Relaxed crystal structures

ZnFe7Si4O16 (Pc), relaxed in r2SCAN+U:
{"group": "Pc", "cell": {"a": 7.766, "b": 10.451, "c": 7.774, "beta": 103.01}, "sites": [["Zn", "2a", 0.37, 0.0323, 0.6195], ["Fe", "2a", 0.8661, 0.0298, 0.1154], ["Fe", "2a", 0.2488, 0.2477, 0.2489], ["Fe", "2a", 0.7517, 0.2493, 0.7508], ["Fe", "2a", -0.0001, 0.2493, 0.4998], ["Fe", "2a", 0.5, 0.2475, 0.0005], ["Fe", "2a", 0.6316, 0.4702, 0.382], ["Fe", "2a", 0.1336, 0.47, 0.8832], ["Si", "2a", 0.0929, 0.15, 0.8387], ["Si", "2a", 0.5878, 0.1511, 0.3418], ["Si", "2a", 0.9094, 0.3477, 0.1595], ["Si", "2a", 0.4099, 0.3455, 0.6598], ["O", "2a", 0.7573, 0.1587, 0.5085], ["O", "2a", 0.2599, 0.1536, 0.0083], ["O", "2a", 0.2418, 0.3403, 0.4919], ["O", "2a", 0.7414, 0.3409, 0.9914], ["O", "2a", 0.9787, 0.2031, 0.2283], ["O", "2a", 0.4796, 0.2005, 0.7303], ["O", "2a", 0.0229, 0.295, 0.7719], ["O", "2a", 0.5193, 0.2954, 0.2694], ["O", "2a", 0.1294, 0.0835, 0.6596], ["O", "2a", 0.6246, 0.0803, 0.1658], ["O", "2a", 0.9148, 0.0814, 0.8748], ["O", "2a", 0.41, 0.0837, 0.3796], ["O", "2a", 0.872, 0.4165, 0.3363], ["O", "2a", 0.3741, 0.4148, 0.8371], ["O", "2a", 0.0868, 0.4168, 0.1233], ["O", "2a", 0.5869, 0.4142, 0.6225]]}

CuFe7Si4O16 (Pc), relaxed in r2SCAN+U:
{"group": "Pc", "cell": {"a": 7.795, "b": 10.344, "c": 7.815, "beta": 103.62}, "sites": [["Cu", "2a", 0.3514, 0.0397, 0.5999], ["Fe", "2a", 0.8671, 0.0302, 0.116], ["Fe", "2a", 0.2501, 0.2429, 0.2491], ["Fe", "2a", 0.7505, 0.2478, 0.7509], ["Fe", "2a", 0, 0.2516, 0.5018], ["Fe", "2a", 0.4997, 0.24, -0.0033], ["Fe", "2a", 0.6294, 0.4701, 0.3812], ["Fe", "2a", 0.1358, 0.4693, 0.8857], ["Si", "2a", 0.0905, 0.1465, 0.841], ["Si", "2a", 0.5911, 0.1525, 0.3392], ["Si", "2a", 0.9104, 0.3483, 0.1584], ["Si", "2a", 0.4075, 0.3439, 0.6593], ["O", "2a", 0.7586, 0.1644, 0.5087], ["O", "2a", 0.262, 0.14, 0.0074], ["O", "2a", 0.2372, 0.3421, 0.494], ["O", "2a", 0.7424, 0.3385, 0.9893], ["O", "2a", 0.9894, 0.2038, 0.2283], ["O", "2a", 0.4701, 0.1941, 0.724], ["O", "2a", 0.0268, 0.2945, 0.7779], ["O", "2a", 0.5094, 0.2965, 0.2645], ["O", "2a", 0.1198, 0.0794, 0.6608], ["O", "2a", 0.6393, 0.0907, 0.1654], ["O", "2a", 0.9107, 0.0816, 0.8759], ["O", "2a", 0.4187, 0.0813, 0.3789], ["O", "2a", 0.8665, 0.4137, 0.3336], ["O", "2a", 0.3782, 0.4118, 0.8396], ["O", "2a", 0.0855, 0.422, 0.1254], ["O", "2a", 0.5848, 0.4108, 0.6216]]}

Fe2SiO4 (R-3), relaxed in r2SCAN+U:
{"group": "R-3", "cell": {"a": 14.065, "c": 9.642}, "sites": [["Fe", "18f", 0.0093, 0.2091, 0.079], ["Fe", "18f", 0.0178, 0.2076, 0.4195], ["Si", "18f", 0.2028, 0.1971, 0.25], ["O", "18f", 0.0971, 0.2161, 0.2443], ["O", "18f", 0.3139, 0.3172, 0.2579], ["O", "18f", 0.1941, 0.1268, 0.3893], ["O", "18f", 0.2038, 0.1342, 0.1088]]}

ZnFe7Si4O16 (Pmn21), relaxed in r2SCAN+U:
{"group": "Pmn2_1", "cell": {"a": 6.082, "b": 20.905, "c": 4.837}, "sites": [["Zn", "2a", 0, 0.0159, 0.9859], ["Fe", "2a", 0, 0.515, 0.9854], ["Fe", "2a", 0, 0.2634, 0.5149], ["Fe", "2a", 0, 0.7664, 0.5153], ["Fe", "4b", 0.2506, 0.1228, 0.4997], ["Fe", "4b", 0.25, 0.6257, 0.5002], ["Si", "2a", 0, 0.926, 0.4301], ["Si", "2a", 0, 0.4233, 0.4309], ["Si", "2a", 0, 0.1717, 0.0686], ["Si", "2a", 0, 0.6748, 0.0696], ["O", "2a", 0, 0.9236, 0.767], ["O", "2a", 0, 0.4203, 0.7671], ["O", "2a", 0, 0.1688, 0.7326], ["O", "2a", 0, 0.6717, 0.7334], ["O", "2a", 0, 0.0992, 0.2072], ["O", "2a", 0, 0.6026, 0.209], ["O", "2a", 0, 0.3511, 0.2915], ["O", "2a", 0, 0.8535, 0.292], ["O", "4b", 0.2152, 0.9597, 0.2883], ["O", "4b", 0.2139, 0.4579, 0.2909], ["O", "4b", 0.2136, 0.2062, 0.2095], ["O", "4b", 0.2139, 0.7093, 0.2096]]}

CoFe7Si4O16 (Pc), relaxed in r2SCAN+U:
{"group": "Pc", "cell": {"a": 7.774, "b": 10.454, "c": 7.776, "beta": 103.03}, "sites": [["Co", "2a", 0.3711, 0.0307, 0.6218], ["Fe", "2a", 0.8665, 0.0296, 0.1155], ["Fe", "2a", 0.2484, 0.2474, 0.2489], ["Fe", "2a", 0.7513, 0.2497, 0.7507], ["Fe", "2a", 0.0001, 0.2492, 0.4999], ["Fe", "2a", 0.4992, 0.2478, 0.0002], ["Fe", "2a", 0.6316, 0.4702, 0.3822], ["Fe", "2a", 0.1332, 0.47, 0.8831], ["Si", "2a", 0.0918, 0.1501, 0.8387], ["Si", "2a", 0.5884, 0.1515, 0.3416], ["Si", "2a", 0.9092, 0.3476, 0.1596], ["Si", "2a", 0.4097, 0.3459, 0.6597], ["O", "2a", 0.7571, 0.1589, 0.5086], ["O", "2a", 0.2591, 0.1543, 0.0078], ["O", "2a", 0.2418, 0.3404, 0.4918], ["O", "2a", 0.7411, 0.3407, 0.9916], ["O", "2a", 0.9788, 0.2032, 0.2287], ["O", "2a", 0.4796, 0.2012, 0.7297], ["O", "2a", 0.0224, 0.2952, 0.7715], ["O", "2a", 0.5185, 0.2955, 0.2701], ["O", "2a", 0.1274, 0.0829, 0.6598], ["O", "2a", 0.6252, 0.0815, 0.1651], ["O", "2a", 0.9138, 0.082, 0.875], ["O", "2a", 0.411, 0.0822, 0.3777], ["O", "2a", 0.8717, 0.4164, 0.3364], ["O", "2a", 0.3736, 0.415, 0.8369], ["O", "2a", 0.0863, 0.4167, 0.1231], ["O", "2a", 0.5865, 0.415, 0.6227]]}

ZnFe7Si4O16 (P21/c), relaxed in r2SCAN+U:
{"group": "P2_1/c", "cell": {"a": 7.737, "b": 10.491, "c": 7.803, "beta": 103.34}, "sites": [["Zn", "2a", 0, 0, 0], ["Fe", "2d", 0.5, 0, 0.5], ["Fe", "4e", 0.1159, 0.2206, 0.3666], ["Fe", "4e", 0.2497, 0.0001, 0.7492], ["Fe", "4e", 0.3822, 0.7201, 0.6321], ["Si", "4e", 0.1596, 0.5972, 0.9089], ["Si", "4e", 0.3373, 0.0964, 0.0897], ["O", "4e", 0.0104, 0.0913, 0.7581], ["O", "4e", 0.1243, 0.6659, 0.0861], ["O", "4e", 0.159, 0.1654, 0.1253], ["O", "4e", 0.2294, 0.0467, 0.4782], ["O", "4e", 0.264, 0.547, 0.5189], ["O", "4e", 0.3369, 0.6664, 0.8721], ["O", "4e", 0.3772, 0.1651, 0.9147], ["O", "4e", 0.4933, 0.5901, 0.2425]]}

ZnFe7Si4O16 (Cm), relaxed in r2SCAN+U:
{"group": "Cm", "cell": {"a": 9.637, "b": 12.19, "c": 10.493, "beta": 90.15}, "sites": [["Zn", "4b", -0.001, 0.1253, 0.0007], ["Fe", "4b", 0.5005, 0.1249, -0.0003], ["Fe", "4b", 0.25, 0.1249, 0.5001], ["Fe", "4b", 0.7499, 0.1251, 0.5], ["Fe", "2a", 0.492, 0, 0.279], ["Fe", "2a", 0.9908, 0, 0.2787], ["Fe", "2a", 0.2559, 0, 0.7808], ["Fe", "2a", 0.7583, 0, 0.7802], ["Fe", "4b", 0.0085, 0.2499, 0.7213], ["Fe", "4b", 0.2426, 0.2502, 0.2196], ["Si", "2a", 0.2116, 0, 0.0947], ["Si", "2a", 0.7164, 0, 0.0974], ["Si", "2a", 0.0348, 0, 0.5971], ["Si", "2a", 0.5348, 0, 0.5982], ["Si", "4b", 0.2857, 0.2511, 0.9038], ["Si", "4b", 0.4651, 0.2498, 0.4024], ["O", "2a", 0.3803, 0, 0.0879], ["O", "2a", 0.8848, 0, 0.0915], ["O", "2a", 0.3662, 0, 0.5923], ["O", "2a", 0.8661, 0, 0.5913], ["O", "4b", 0.1173, 0.2517, 0.9102], ["O", "4b", 0.1338, 0.2501, 0.4082], ["O", "2a", 0.104, 0, 0.4532], ["O", "2a", 0.6037, 0, 0.4542], ["O", "2a", 0.1362, 0, 0.9521], ["O", "2a", 0.6465, 0, 0.9534], ["O", "4b", 0.396, 0.2494, 0.5464], ["O", "4b", 0.3582, 0.2524, 0.0472], ["O", "4b", 0.1432, 0.1076, 0.1635], ["O", "4b", 0.6452, 0.1065, 0.1663], ["O", "4b", 0.1049, 0.1068, 0.666], ["O", "4b", 0.6051, 0.1068, 0.6671], ["O", "4b", 0.3533, 0.1431, 0.8355], ["O", "4b", 0.8579, 0.1428, 0.8345], ["O", "4b", 0.3948, 0.1432, 0.3329], ["O", "4b", 0.8949, 0.1433, 0.334]]}
